Relaxed structures: P4/mbm YB4(001) on Pnma TiSi(210)

2 cells of YB4(001) on 2 of TiSi(210), with [1-10] along [1-20]; the film is strained by −0.6% and −2.9% in the plane and +0.6% along its normal. The learned potential PET-MAD placed the film on the substrate, for up to three pairs of terminations. DFT then relaxed up to 6 Å on each side of the interface, with the rest of the substrate held and the rest of the film rigid, and the same atoms of each slab alone.

The interface (96 B, 40 Si, 40 Ti and 24 Y atoms), relaxed in r2SCAN+rVV10:
200
Lattice="0 9.7399 0 -9.9762 0 0 0 0 35.84" pbc="T T F"
Si -9.239 1.668 6.655
Si -4.251 1.668 6.655
Si -8.221 6.538 6.655
Si -3.233 6.538 6.655
Ti -8.096 4.033 7.095
Ti -3.108 4.033 7.095
Ti -9.363 8.901 7.093
Ti -4.375 8.901 7.093
Si -5.653 3.433 7.368
Si -0.665 3.433 7.368
Si -6.817 8.303 7.367
Si -1.829 8.303 7.367
Ti -6.835 1.139 7.512
Ti -1.847 1.139 7.512
Ti -5.636 6.01 7.514
Ti -0.648 6.01 7.514
Si -9.316 4.338 9.238
Si -4.328 4.338 9.238
Si -8.144 9.208 9.236
Si -3.156 9.208 9.236
Ti -9.322 1.777 9.324
Ti -4.334 1.777 9.324
Ti -8.137 6.647 9.324
Ti -3.149 6.647 9.324
Ti -6.868 3.752 9.835
Ti -1.88 3.752 9.835
Ti -5.604 8.623 9.835
Ti -0.616 8.623 9.835
Si -6.733 1.203 10.014
Si -1.745 1.203 10.014
Si -5.738 6.073 10.015
Si -0.75 6.073 10.015
Si -8.204 2.121 11.629
Si -3.216 2.121 11.629
Si -9.254 6.991 11.629
Si -4.266 6.991 11.629
Ti -9.337 4.425 11.776
Ti -4.349 4.425 11.776
Ti -8.121 9.295 11.776
Ti -3.133 9.295 11.776
Ti -5.627 1.549 12.267
Ti -0.639 1.549 12.267
Ti -6.843 6.419 12.267
Ti -1.855 6.419 12.267
Si -6.75 3.853 12.417
Si -1.771 3.859 12.402
Si -5.711 8.729 12.417
Si -0.731 8.728 12.416
Si -8.207 4.812 14.016
Si -3.228 4.803 14.032
Si -9.257 9.694 14.008
Si -4.252 9.678 14.044
Ti -8.109 2.233 14.18
Ti -3.129 2.255 14.183
Ti -9.355 7.108 14.18
Ti -4.373 7.106 14.212
Ti -5.652 4.257 14.726
Ti -0.642 4.27 14.671
Ti -6.831 9.142 14.701
Ti -1.837 9.127 14.727
Si -1.812 6.545 14.818
Si -6.773 6.55 14.834
Si -5.677 1.681 14.854
Si -0.733 1.683 14.907
Si -9.202 2.724 16.412
Si -8.221 7.568 16.406
Ti -9.309 0.109 16.501
Si -4.156 2.597 16.481
Ti -8.136 5.002 16.524
Si -3.244 7.489 16.464
Ti -4.359 0.018 16.597
Ti -3.141 4.896 16.587
Ti -0.596 6.875 17.039
Ti -6.886 1.956 17.128
Ti -5.652 6.815 17.233
Si -5.768 4.217 17.382
Si -0.731 4.395 17.375
Si -1.692 9.117 17.42
Si -6.739 9.178 17.422
Ti -1.475 1.996 17.806
B -8.94 1.642 18.109
B -8.651 6.553 18.128
B -3.882 1.548 18.177
B -3.627 6.422 18.171
B -9.544 5.319 19.137
B -8.107 0.459 19.203
B -5.466 8.746 19.238
B -4.544 0.417 19.255
B -9.875 0.801 19.311
B -7.798 2.228 19.294
B -6.333 3.105 19.264
B -3.097 5.291 19.308
B -7.766 5.68 19.277
B -4.838 5.679 19.321
B -9.852 7.089 19.285
B -4.467 7.39 19.314
B -1.318 7.974 19.269
B -2.81 0.81 19.422
B -4.931 2.159 19.399
B -9.547 2.529 19.45
B -3.198 2.521 19.411
B -2.222 3.882 19.439
B -0.512 3.882 19.446
B -6.292 4.843 19.357
B -2.716 7.044 19.447
B -8.118 7.403 19.482
B -7.191 8.78 19.467
B -1.365 9.713 19.451
B -8.793 1.455 20.508
B -8.875 6.297 20.495
B -3.81 6.332 20.536
B -3.912 1.425 20.56
Y -6.334 0.766 21.377
Y -1.357 2.095 21.4
Y -8.15 3.87 21.36
Y -4.546 3.879 21.363
Y -1.369 5.633 21.405
Y -6.343 6.961 21.373
Y -9.518 8.747 21.358
Y -3.13 8.755 21.398
B -8.871 6.28 22.146
B -8.812 1.425 22.153
B -3.871 1.422 22.183
B -3.855 6.299 22.171
B -6.344 3.014 23.34
B -2.214 3.865 23.347
B -6.348 4.729 23.333
B -7.781 5.625 23.347
B -1.357 7.882 23.337
B -7.203 8.731 23.337
B -5.491 8.734 23.325
B -8.15 0.376 23.364
B -4.538 0.376 23.374
B -9.895 0.756 23.351
B -2.789 0.757 23.367
B -7.77 2.109 23.362
B -4.919 2.111 23.376
B -9.514 2.487 23.359
B -3.175 2.486 23.361
B -0.502 3.861 23.355
B -9.526 5.244 23.364
B -3.168 5.248 23.364
B -4.915 5.627 23.364
B -9.906 6.977 23.355
B -2.787 6.98 23.37
B -8.162 7.352 23.35
B -4.53 7.356 23.357
B -1.354 9.601 23.352
B -8.839 1.433 24.561
B -3.851 1.432 24.559
B -8.839 6.302 24.559
B -3.851 6.303 24.561
Y -6.344 0.773 25.389
Y -1.357 2.083 25.387
Y -8.151 3.868 25.391
Y -4.541 3.866 25.392
Y -1.356 5.643 25.389
Y -6.345 6.953 25.387
Y -9.529 8.736 25.392
Y -3.163 8.738 25.391
B -8.839 1.431 26.172
B -3.852 1.431 26.171
B -8.84 6.301 26.171
B -3.85 6.301 26.172
B -8.167 0.382 27.386
B -4.525 0.382 27.385
B -9.898 0.765 27.386
B -2.793 0.765 27.385
B -7.782 2.095 27.388
B -4.91 2.096 27.387
B -9.513 2.478 27.387
B -3.18 2.478 27.388
B -6.347 2.996 27.377
B -2.227 3.865 27.371
B -0.488 3.865 27.369
B -6.346 4.736 27.376
B -9.513 5.252 27.385
B -3.179 5.252 27.386
B -7.781 5.635 27.385
B -4.91 5.635 27.386
B -9.898 6.966 27.387
B -2.794 6.965 27.388
B -8.168 7.348 27.388
B -4.525 7.348 27.387
B -1.359 7.866 27.377
B -7.215 8.735 27.371
B -5.477 8.735 27.369
B -1.357 9.605 27.376
B -8.84 1.431 28.695
B -3.852 1.43 28.695
B -8.841 6.3 28.695
B -3.852 6.301 28.695
Y -6.345 0.799 29.192
Y -1.357 2.062 29.189
Y -8.178 3.869 29.233
Y -4.524 3.87 29.23
Y -1.357 5.669 29.192
Y -6.346 6.932 29.189
Y -9.512 8.74 29.23
Y -3.19 8.739 29.233

The strained slab of P4/mbm YB4(001) alone (96 B and 24 Y atoms), relaxed in r2SCAN+rVV10:
120
Lattice="0 9.7399 0 -9.9762 0 0 0 0 24" pbc="T T F"
B -8.833 1.435 6.598
B -3.845 1.436 6.598
B -8.833 6.306 6.598
B -3.845 6.305 6.598
B -9.938 0.703 7.548
B -2.74 0.703 7.548
B -7.728 2.168 7.548
B -4.95 2.167 7.549
B -7.728 5.573 7.548
B -4.951 5.573 7.548
B -9.939 7.037 7.549
B -2.739 7.038 7.548
B -8.089 0.343 7.551
B -4.589 0.343 7.551
B -9.576 2.528 7.551
B -3.1 2.528 7.55
B -9.577 5.213 7.551
B -3.1 5.213 7.551
B -8.088 7.398 7.55
B -4.588 7.397 7.551
B -6.339 3.036 7.78
B -2.185 3.871 7.779
B -0.515 3.87 7.783
B -6.339 4.705 7.779
B -1.351 7.906 7.78
B -7.173 8.741 7.779
B -5.503 8.74 7.783
B -1.351 9.575 7.779
B -8.832 1.435 8.666
B -3.844 1.436 8.665
B -8.832 6.306 8.665
B -3.844 6.305 8.666
Y -6.338 0.804 9.564
Y -1.35 2.067 9.564
Y -8.161 3.871 9.563
Y -4.517 3.871 9.564
Y -1.35 5.674 9.564
Y -6.338 6.937 9.564
Y -9.505 8.741 9.564
Y -3.173 8.741 9.563
B -8.832 1.436 10.34
B -3.845 1.436 10.339
B -8.833 6.306 10.339
B -3.844 6.306 10.34
B -8.146 0.384 11.545
B -4.531 0.384 11.544
B -9.895 0.758 11.546
B -2.782 0.758 11.545
B -7.769 2.114 11.545
B -4.907 2.114 11.545
B -9.519 2.488 11.544
B -3.158 2.488 11.543
B -9.519 5.254 11.544
B -3.158 5.254 11.545
B -7.77 5.628 11.545
B -4.907 5.628 11.546
B -9.896 6.984 11.545
B -2.781 6.984 11.545
B -8.146 7.358 11.543
B -4.53 7.358 11.544
B -6.338 3.015 11.568
B -2.205 3.871 11.562
B -0.496 3.871 11.562
B -6.338 4.727 11.568
B -1.35 7.885 11.568
B -7.193 8.741 11.562
B -5.484 8.741 11.562
B -1.35 9.597 11.568
B -8.832 1.438 12.743
B -3.845 1.437 12.741
B -8.833 6.307 12.741
B -3.844 6.308 12.743
Y -6.337 0.778 13.571
Y -1.35 2.087 13.57
Y -8.144 3.872 13.573
Y -4.534 3.871 13.575
Y -1.349 5.648 13.571
Y -6.338 6.957 13.57
Y -9.522 8.741 13.575
Y -3.156 8.742 13.573
B -8.832 1.436 14.354
B -3.845 1.436 14.353
B -8.833 6.306 14.353
B -3.844 6.306 14.354
B -8.16 0.387 15.568
B -4.518 0.387 15.568
B -9.891 0.77 15.568
B -2.787 0.77 15.567
B -7.775 2.1 15.57
B -4.904 2.1 15.569
B -9.506 2.483 15.569
B -3.173 2.483 15.57
B -6.34 3.001 15.559
B -2.22 3.869 15.553
B -0.482 3.87 15.552
B -6.339 4.74 15.558
B -9.506 5.257 15.568
B -3.172 5.257 15.568
B -7.775 5.64 15.567
B -4.903 5.64 15.568
B -9.892 6.97 15.569
B -2.787 6.97 15.57
B -8.161 7.353 15.57
B -4.518 7.353 15.569
B -1.352 7.871 15.559
B -7.208 8.739 15.553
B -5.47 8.74 15.552
B -1.351 9.61 15.558
B -8.833 1.436 16.878
B -3.846 1.435 16.877
B -8.834 6.305 16.877
B -3.845 6.306 16.878
Y -6.338 0.804 17.374
Y -1.351 2.067 17.372
Y -8.171 3.874 17.415
Y -4.517 3.875 17.412
Y -1.35 5.674 17.374
Y -6.339 6.937 17.372
Y -9.505 8.745 17.412
Y -3.183 8.744 17.415

The interface (96 B, 40 Si, 40 Ti and 24 Y atoms), relaxed in r2SCAN+rVV10:
200
Lattice="0 9.7399 0 -9.9762 0 0 0 0 38.4" pbc="T T F"
Si -8.221 6.538 7.349
Si -3.233 6.538 7.349
Si -9.239 1.668 7.35
Si -4.251 1.668 7.35
Ti -8.096 4.033 7.789
Ti -3.108 4.033 7.789
Ti -9.363 8.901 7.787
Ti -4.375 8.901 7.787
Si -5.653 3.433 8.063
Si -0.665 3.433 8.063
Si -6.817 8.303 8.061
Si -1.829 8.303 8.061
Ti -6.835 1.139 8.206
Ti -1.847 1.139 8.206
Ti -5.636 6.01 8.209
Ti -0.648 6.01 8.209
Si -9.316 4.338 9.933
Si -4.328 4.338 9.933
Si -8.144 9.208 9.931
Si -3.156 9.208 9.931
Ti -9.322 1.777 10.018
Ti -4.334 1.777 10.018
Ti -8.137 6.647 10.018
Ti -3.149 6.647 10.018
Ti -6.868 3.752 10.529
Ti -1.88 3.752 10.529
Ti -5.604 8.623 10.53
Ti -0.616 8.623 10.53
Si -6.733 1.203 10.709
Si -1.745 1.203 10.709
Si -5.738 6.073 10.709
Si -0.75 6.073 10.709
Si -8.204 2.121 12.324
Si -3.216 2.121 12.324
Si -9.254 6.991 12.324
Si -4.266 6.991 12.324
Ti -9.337 4.425 12.47
Ti -4.349 4.425 12.47
Ti -8.121 9.295 12.47
Ti -3.133 9.295 12.47
Ti -5.627 1.549 12.962
Ti -0.639 1.549 12.962
Ti -6.843 6.419 12.962
Ti -1.855 6.419 12.962
Si -6.753 3.849 13.109
Si -1.784 3.856 13.064
Si -5.718 8.719 13.11
Si -0.71 8.726 13.064
Si -8.176 4.796 14.742
Si -3.203 4.799 14.715
Si -9.267 9.668 14.715
Si -4.294 9.666 14.742
Ti -8.103 2.233 14.922
Ti -3.105 2.227 14.88
Ti -9.365 7.097 14.88
Ti -4.367 7.103 14.922
Ti -0.608 4.23 15.261
Ti -1.886 9.1 15.261
Ti -5.589 4.227 15.413
Ti -6.881 9.098 15.413
Si -0.667 1.675 15.549
Si -1.826 6.545 15.549
Si -5.686 1.666 15.568
Si -6.783 6.536 15.568
Ti -3.07 4.866 17.215
Ti -9.399 9.736 17.215
Si -4.173 2.54 17.276
Ti -8.074 4.863 17.261
Si -8.296 7.41 17.276
Ti -4.395 9.733 17.26
Si -9.147 2.526 17.456
Si -3.323 7.396 17.456
Si -0.666 4.34 17.695
Si -1.827 9.21 17.695
Ti -6.681 2.025 17.913
Ti -1.735 1.981 17.852
Ti -5.788 6.895 17.913
Ti -0.758 6.851 17.853
Si -5.516 4.356 18.006
Si -6.953 9.226 18.006
Y -3.821 2.638 20.23
Y -8.647 7.508 20.23
Y -8.769 1.314 20.258
Y -6.966 4.417 20.327
Y -0.593 4.405 20.348
Y -3.699 6.184 20.258
Y -5.502 9.287 20.326
Y -1.899 9.276 20.348
B -6.292 1.975 20.75
B -1.304 1.976 20.762
B -6.176 6.846 20.751
B -1.188 6.846 20.761
B -3.748 0.412 22.11
B -6.917 0.926 22.066
B -0.584 0.929 22.071
B -5.185 1.32 22.068
B -2.329 1.319 22.084
B -7.32 2.627 22.079
B -0.205 2.632 22.076
B -5.583 3.028 22.061
B -1.942 3.017 22.072
B -8.746 3.536 22.109
B -4.614 4.408 22.094
B -2.873 4.411 22.082
B -8.72 5.282 22.111
B -5.551 5.795 22.067
B -1.907 5.799 22.07
B -7.283 6.19 22.069
B -0.162 6.189 22.083
B -5.148 7.497 22.08
B -2.287 7.502 22.075
B -6.886 7.898 22.062
B -0.55 7.887 22.071
B -3.722 8.406 22.109
B -9.595 9.28 22.082
B -7.854 9.278 22.094
B -6.244 1.976 23.274
B -1.26 1.974 23.281
B -6.224 6.846 23.275
B -1.232 6.844 23.28
Y -8.731 1.323 24.062
Y -3.747 2.624 24.062
Y -6.915 4.409 24.063
Y -0.564 4.408 24.062
Y -3.736 6.193 24.062
Y -8.721 7.494 24.062
Y -5.553 9.28 24.063
Y -1.927 9.277 24.062
B -6.235 1.973 24.903
B -1.249 1.973 24.908
B -6.233 6.843 24.904
B -1.242 6.843 24.906
B -3.733 0.396 26.098
B -6.911 0.912 26.095
B -0.549 0.927 26.096
B -5.158 1.311 26.094
B -2.305 1.288 26.098
B -7.306 2.638 26.095
B -0.187 2.658 26.096
B -5.559 3.035 26.095
B -1.942 3.021 26.096
B -8.735 3.553 26.095
B -4.593 4.415 26.097
B -2.886 4.401 26.094
B -8.721 5.266 26.098
B -5.537 5.797 26.096
B -1.923 5.782 26.095
B -7.293 6.159 26.098
B -0.17 6.181 26.094
B -5.175 7.528 26.096
B -2.318 7.508 26.095
B -6.93 7.891 26.096
B -0.57 7.905 26.095
B -3.747 8.423 26.095
B -9.581 9.285 26.097
B -7.874 9.271 26.094
B -6.233 1.974 27.305
B -1.245 1.975 27.307
B -6.233 6.845 27.307
B -1.245 6.844 27.305
Y -8.727 1.36 28.112
Y -3.739 2.58 28.106
Y -6.877 4.408 28.105
Y -0.607 4.409 28.108
Y -3.739 6.23 28.112
Y -8.727 7.45 28.106
Y -5.595 9.279 28.108
Y -1.889 9.278 28.105
B -6.233 1.975 28.968
B -1.246 1.972 28.968
B -6.234 6.842 28.968
B -1.245 6.845 28.968
B -3.742 0.368 29.889
B -8.732 3.573 29.885
B -4.571 4.406 29.884
B -2.908 4.405 29.876
B -8.73 5.238 29.889
B -3.744 8.443 29.885
B -9.559 9.275 29.884
B -7.896 9.275 29.876
B -6.973 0.883 30.09
B -0.514 0.879 30.095
B -5.135 1.244 30.105
B -2.349 1.243 30.098
B -7.342 2.693 30.098
B -0.145 2.696 30.109
B -5.495 3.06 30.105
B -1.987 3.058 30.099
B -5.502 5.749 30.095
B -1.985 5.753 30.09
B -7.338 6.113 30.098
B -0.147 6.114 30.105
B -5.133 7.566 30.109
B -2.354 7.563 30.098
B -6.975 7.928 30.099
B -0.507 7.93 30.105
B -6.241 1.97 31.056
B -1.25 1.969 31.056
B -6.238 6.839 31.056
B -1.253 6.84 31.056

The strained slab of P4/mbm YB4(001) alone (96 B and 24 Y atoms), relaxed in r2SCAN+rVV10:
120
Lattice="0 9.7399 0 -9.9762 0 0 0 0 24" pbc="T T F"
Y -8.728 1.331 6.634
Y -3.739 2.58 6.634
Y -6.898 4.391 6.607
Y -0.583 4.39 6.605
Y -3.74 6.201 6.634
Y -8.727 7.449 6.634
Y -5.571 9.26 6.605
Y -1.91 9.261 6.607
B -6.234 1.955 7.134
B -1.246 1.955 7.135
B -6.234 6.825 7.135
B -1.246 6.825 7.134
B -3.74 0.39 8.438
B -6.904 0.902 8.426
B -0.575 0.902 8.427
B -5.172 1.289 8.429
B -2.307 1.289 8.43
B -7.295 2.621 8.429
B -0.184 2.621 8.429
B -5.563 3.008 8.427
B -1.916 3.008 8.427
B -8.727 3.52 8.438
B -4.608 4.39 8.44
B -2.871 4.39 8.441
B -8.728 5.26 8.438
B -5.563 5.772 8.427
B -1.916 5.772 8.426
B -7.295 6.159 8.43
B -0.184 6.159 8.428
B -5.172 7.491 8.429
B -2.307 7.491 8.429
B -6.904 7.878 8.428
B -0.575 7.878 8.427
B -3.739 8.39 8.438
B -9.596 9.26 8.44
B -7.86 9.26 8.441
B -6.233 1.955 9.633
B -1.246 1.955 9.634
B -6.234 6.825 9.634
B -1.245 6.825 9.633
Y -8.728 1.317 10.421
Y -3.74 2.596 10.42
Y -6.906 4.389 10.42
Y -0.571 4.39 10.42
Y -3.74 6.187 10.421
Y -8.728 7.465 10.42
Y -5.559 9.26 10.42
Y -1.918 9.259 10.42
B -6.233 1.954 11.267
B -1.246 1.955 11.269
B -6.234 6.825 11.269
B -1.245 6.824 11.267
B -3.732 0.377 12.456
B -6.91 0.894 12.453
B -0.548 0.909 12.454
B -5.157 1.293 12.452
B -2.304 1.27 12.456
B -7.306 2.62 12.453
B -0.186 2.64 12.454
B -5.558 3.016 12.453
B -1.941 3.003 12.454
B -8.734 3.535 12.453
B -4.592 4.397 12.455
B -2.886 4.383 12.452
B -8.72 5.247 12.456
B -5.536 5.779 12.454
B -1.922 5.764 12.453
B -7.292 6.14 12.456
B -0.169 6.163 12.452
B -5.174 7.51 12.454
B -2.317 7.49 12.453
B -6.929 7.873 12.454
B -0.57 7.886 12.453
B -3.746 8.405 12.453
B -9.58 9.267 12.455
B -7.874 9.252 12.452
B -6.232 1.956 13.663
B -1.244 1.956 13.665
B -6.232 6.826 13.665
B -1.244 6.826 13.663
Y -8.726 1.341 14.47
Y -3.739 2.562 14.464
Y -6.877 4.39 14.463
Y -0.606 4.391 14.466
Y -3.738 6.211 14.47
Y -8.727 7.432 14.464
Y -5.595 9.261 14.466
Y -1.889 9.259 14.463
B -6.232 1.957 15.326
B -1.246 1.954 15.326
B -6.234 6.824 15.326
B -1.244 6.827 15.326
B -3.741 0.35 16.247
B -8.731 3.555 16.244
B -4.571 4.387 16.242
B -2.907 4.387 16.234
B -8.729 5.22 16.247
B -3.743 8.425 16.244
B -9.559 9.257 16.242
B -7.895 9.257 16.234
B -6.972 0.865 16.448
B -1.984 5.735 16.448
B -0.513 0.861 16.453
B -5.134 1.226 16.463
B -2.349 1.224 16.456
B -7.341 2.675 16.456
B -0.144 2.677 16.467
B -5.495 3.041 16.463
B -1.986 3.04 16.457
B -5.501 5.731 16.453
B -7.337 6.094 16.456
B -0.146 6.096 16.463
B -5.132 7.547 16.467
B -2.353 7.545 16.456
B -6.975 7.91 16.457
B -0.506 7.911 16.463
B -6.241 1.952 17.414
B -1.25 1.95 17.414
B -6.238 6.82 17.414
B -1.253 6.822 17.414

The interface (96 B, 40 Si, 40 Ti and 24 Y atoms), relaxed in r2SCAN+rVV10:
200
Lattice="0 9.7399 0 -9.9762 0 0 0 0 38.4" pbc="T T F"
Si -9.239 1.668 7.147
Si -4.251 1.668 7.147
Si -8.221 6.538 7.146
Si -3.233 6.538 7.146
Ti -8.096 4.033 7.586
Ti -3.108 4.033 7.586
Ti -9.363 8.901 7.584
Ti -4.375 8.901 7.584
Si -5.653 3.433 7.86
Si -0.665 3.433 7.86
Si -6.817 8.303 7.858
Si -1.829 8.303 7.858
Ti -6.835 1.139 8.003
Ti -1.847 1.139 8.003
Ti -5.636 6.01 8.005
Ti -0.648 6.01 8.005
Si -9.316 4.338 9.729
Si -4.328 4.338 9.729
Si -8.144 9.208 9.728
Si -3.156 9.208 9.728
Ti -9.322 1.777 9.815
Ti -4.334 1.777 9.815
Ti -8.137 6.647 9.815
Ti -3.149 6.647 9.815
Ti -6.868 3.752 10.326
Ti -1.88 3.752 10.326
Ti -5.604 8.623 10.326
Ti -0.616 8.623 10.326
Si -6.733 1.203 10.506
Si -1.745 1.203 10.506
Si -5.738 6.073 10.506
Si -0.75 6.073 10.506
Si -8.204 2.121 12.121
Si -3.216 2.121 12.121
Si -9.254 6.991 12.121
Si -4.266 6.991 12.121
Ti -9.337 4.425 12.267
Ti -4.349 4.425 12.267
Ti -8.121 9.295 12.267
Ti -3.133 9.295 12.267
Ti -5.627 1.549 12.758
Ti -0.639 1.549 12.758
Ti -6.843 6.419 12.758
Ti -1.855 6.419 12.758
Si -6.745 3.856 12.905
Si -1.768 3.857 12.914
Si -5.725 8.726 12.905
Si -0.726 8.727 12.914
Si -8.205 4.816 14.493
Si -3.22 4.81 14.536
Si -9.25 9.68 14.536
Si -4.264 9.686 14.493
Ti -8.091 2.242 14.676
Ti -3.116 2.252 14.686
Ti -9.353 7.122 14.686
Ti -4.379 7.112 14.676
Ti -5.619 4.239 15.229
Ti -0.621 4.246 15.211
Ti -6.851 9.109 15.229
Ti -1.872 9.116 15.211
Si -5.67 1.678 15.33
Si -0.695 1.674 15.337
Si -6.799 6.548 15.33
Si -1.798 6.544 15.337
Ti -4.376 0.031 16.973
Si -9.201 2.621 16.988
Ti -8.093 4.901 16.973
Si -3.268 7.491 16.988
Ti -9.345 0.055 17.077
Si -4.225 2.62 17.081
Ti -3.125 4.925 17.077
Si -8.244 7.49 17.081
Ti -6.738 1.961 17.61
Ti -1.723 2.066 17.629
Ti -5.731 6.832 17.61
Ti -0.77 6.936 17.629
Si -5.717 4.329 17.942
Si -0.628 4.403 17.919
Si -6.753 9.198 17.942
Si -1.865 9.273 17.919
Y -3.828 1.499 19.775
Y -8.796 2.678 19.782
Y -8.64 6.369 19.775
Y -3.671 7.547 19.782
B -6.316 2.095 20.201
B -1.331 2.091 20.183
B -6.151 6.965 20.201
B -1.16 6.961 20.184
B -0.245 1.372 21.448
B -2.245 6.242 21.45
B -5.603 1.036 21.481
B -1.936 1.032 21.487
B -7.309 1.383 21.493
B -5.233 2.818 21.466
B -2.321 2.806 21.47
B -6.921 3.155 21.488
B -0.617 3.153 21.474
B -6.864 5.905 21.48
B -0.555 5.902 21.488
B -5.158 6.252 21.493
B -7.234 7.688 21.466
B -0.17 7.675 21.471
B -5.546 8.025 21.487
B -1.874 8.023 21.475
B -8.755 0.526 21.623
B -3.769 3.664 21.616
B -9.57 4.525 21.583
B -7.885 4.533 21.586
B -3.711 5.396 21.623
B -8.698 8.534 21.615
B -4.582 9.402 21.586
B -2.897 9.395 21.582
B -6.249 2.097 22.669
B -1.263 2.094 22.66
B -6.218 6.967 22.668
B -1.228 6.964 22.661
Y -3.747 1.448 23.512
Y -8.738 2.739 23.511
Y -5.538 4.529 23.541
Y -1.942 4.528 23.535
Y -8.719 6.318 23.512
Y -3.729 7.608 23.511
Y -6.929 9.398 23.54
Y -0.548 9.399 23.535
B -6.235 2.095 24.312
B -1.247 2.093 24.307
B -6.232 6.965 24.311
B -1.244 6.963 24.308
B -8.72 0.516 25.51
B -5.537 1.048 25.508
B -1.922 1.033 25.507
B -7.293 1.409 25.51
B -0.169 1.432 25.507
B -5.175 2.779 25.508
B -2.318 2.759 25.507
B -6.929 3.142 25.508
B -0.57 3.155 25.507
B -3.746 3.674 25.507
B -9.581 4.536 25.509
B -7.874 4.522 25.507
B -3.732 5.386 25.51
B -6.91 5.903 25.507
B -0.548 5.918 25.508
B -5.157 6.302 25.507
B -2.304 6.279 25.51
B -7.306 7.629 25.507
B -0.186 7.649 25.508
B -5.558 8.025 25.507
B -1.941 8.012 25.508
B -8.734 8.544 25.507
B -4.593 9.406 25.509
B -2.886 9.392 25.507
B -6.233 2.095 26.709
B -1.245 2.094 26.707
B -6.233 6.964 26.707
B -1.245 6.965 26.709
Y -3.738 1.454 27.558
Y -8.728 2.731 27.555
Y -5.577 4.53 27.572
Y -1.902 4.529 27.57
Y -8.726 6.324 27.558
Y -3.74 7.601 27.555
Y -6.89 9.399 27.57
Y -0.589 9.4 27.572
B -6.233 2.093 28.333
B -1.244 2.093 28.333
B -6.232 6.963 28.333
B -1.245 6.963 28.333
B -9.582 4.527 29.436
B -7.873 4.527 29.43
B -4.593 9.397 29.436
B -2.885 9.396 29.43
B -8.726 0.501 29.491
B -5.517 1.059 29.544
B -1.964 1.059 29.542
B -7.304 1.432 29.542
B -0.174 1.431 29.54
B -5.164 2.753 29.54
B -2.316 2.752 29.54
B -6.95 3.125 29.543
B -0.529 3.125 29.545
B -3.74 3.68 29.489
B -3.738 5.371 29.491
B -6.952 5.929 29.542
B -0.528 5.929 29.544
B -5.162 6.3 29.54
B -2.316 6.302 29.542
B -7.304 7.622 29.54
B -0.176 7.623 29.54
B -5.517 7.995 29.545
B -1.962 7.995 29.543
B -8.727 8.55 29.489
B -6.234 2.094 30.793
B -1.247 2.091 30.792
B -6.235 6.961 30.792
B -1.246 6.964 30.793
Y -5.654 4.528 31.291
Y -1.829 4.529 31.289
Y -6.817 9.399 31.289
Y -0.666 9.398 31.291

The strained slab of P4/mbm YB4(001) alone (96 B and 24 Y atoms), relaxed in r2SCAN+rVV10:
120
Lattice="0 9.7399 0 -9.9762 0 0 0 0 25.6" pbc="T T F"
Y -3.736 1.626 7.042
Y -8.724 2.62 7.042
Y -8.725 6.496 7.042
Y -3.736 7.49 7.042
B -6.23 2.124 7.478
B -1.242 2.123 7.477
B -6.23 6.993 7.477
B -1.242 6.994 7.478
B -5.563 1.069 8.748
B -1.909 1.069 8.747
B -7.267 1.407 8.748
B -0.205 1.406 8.748
B -5.193 2.84 8.748
B -2.28 2.84 8.748
B -6.898 3.178 8.748
B -0.575 3.177 8.747
B -6.898 5.939 8.747
B -0.574 5.938 8.748
B -5.193 6.276 8.748
B -2.279 6.277 8.748
B -7.267 7.71 8.748
B -0.206 7.709 8.748
B -5.563 8.047 8.747
B -1.91 8.048 8.748
B -9.565 4.558 8.793
B -7.883 4.558 8.793
B -4.577 9.428 8.793
B -2.896 9.429 8.793
B -8.724 0.558 8.883
B -3.737 3.689 8.883
B -3.736 5.428 8.883
B -8.725 8.558 8.883
B -6.23 2.123 9.947
B -1.242 2.123 9.946
B -6.23 6.993 9.946
B -1.242 6.993 9.947
Y -3.735 1.484 10.784
Y -8.724 2.762 10.784
Y -5.543 4.559 10.824
Y -1.929 4.558 10.824
Y -8.723 6.354 10.784
Y -3.736 7.632 10.784
Y -6.918 9.428 10.824
Y -0.554 9.429 10.824
B -6.23 2.123 11.587
B -1.242 2.122 11.586
B -6.23 6.992 11.586
B -1.242 6.993 11.587
B -8.717 0.545 12.787
B -5.533 1.077 12.785
B -1.919 1.062 12.785
B -7.289 1.438 12.787
B -0.166 1.461 12.784
B -5.171 2.808 12.785
B -2.314 2.788 12.784
B -6.926 3.171 12.785
B -0.567 3.184 12.784
B -3.743 3.703 12.785
B -9.577 4.565 12.786
B -7.87 4.551 12.784
B -3.729 5.415 12.787
B -6.907 5.932 12.785
B -0.545 5.947 12.785
B -5.154 6.331 12.784
B -2.301 6.308 12.787
B -7.302 7.657 12.784
B -0.183 7.678 12.785
B -1.938 8.041 12.785
B -5.555 8.054 12.784
B -8.731 8.573 12.785
B -4.589 9.435 12.786
B -2.882 9.421 12.784
B -6.229 2.124 13.986
B -1.241 2.123 13.985
B -6.229 6.993 13.985
B -1.241 6.994 13.986
Y -3.735 1.483 14.836
Y -8.724 2.76 14.832
Y -5.574 4.559 14.85
Y -1.899 4.558 14.847
Y -8.723 6.353 14.836
Y -3.736 7.63 14.832
Y -6.887 9.428 14.847
Y -0.586 9.428 14.85
B -6.23 2.122 15.611
B -1.241 2.122 15.61
B -6.229 6.992 15.61
B -1.242 6.992 15.611
B -9.578 4.556 16.713
B -7.87 4.556 16.708
B -4.59 9.425 16.713
B -2.882 9.425 16.708
B -8.723 0.53 16.768
B -5.513 1.088 16.821
B -1.96 1.088 16.819
B -7.3 1.46 16.819
B -0.171 1.459 16.817
B -5.16 2.782 16.817
B -2.312 2.781 16.817
B -6.947 3.154 16.82
B -0.526 3.154 16.822
B -3.736 3.709 16.766
B -3.735 5.4 16.768
B -6.948 5.958 16.819
B -0.525 5.958 16.821
B -5.159 6.329 16.817
B -2.312 6.33 16.819
B -7.3 7.651 16.817
B -0.172 7.652 16.817
B -5.514 8.024 16.822
B -1.959 8.024 16.82
B -8.724 8.579 16.766
B -6.23 2.123 18.07
B -1.244 2.12 18.069
B -6.232 6.99 18.069
B -1.242 6.993 18.07
Y -5.651 4.557 18.568
Y -1.825 4.558 18.566
Y -6.814 9.428 18.566
Y -0.663 9.427 18.568
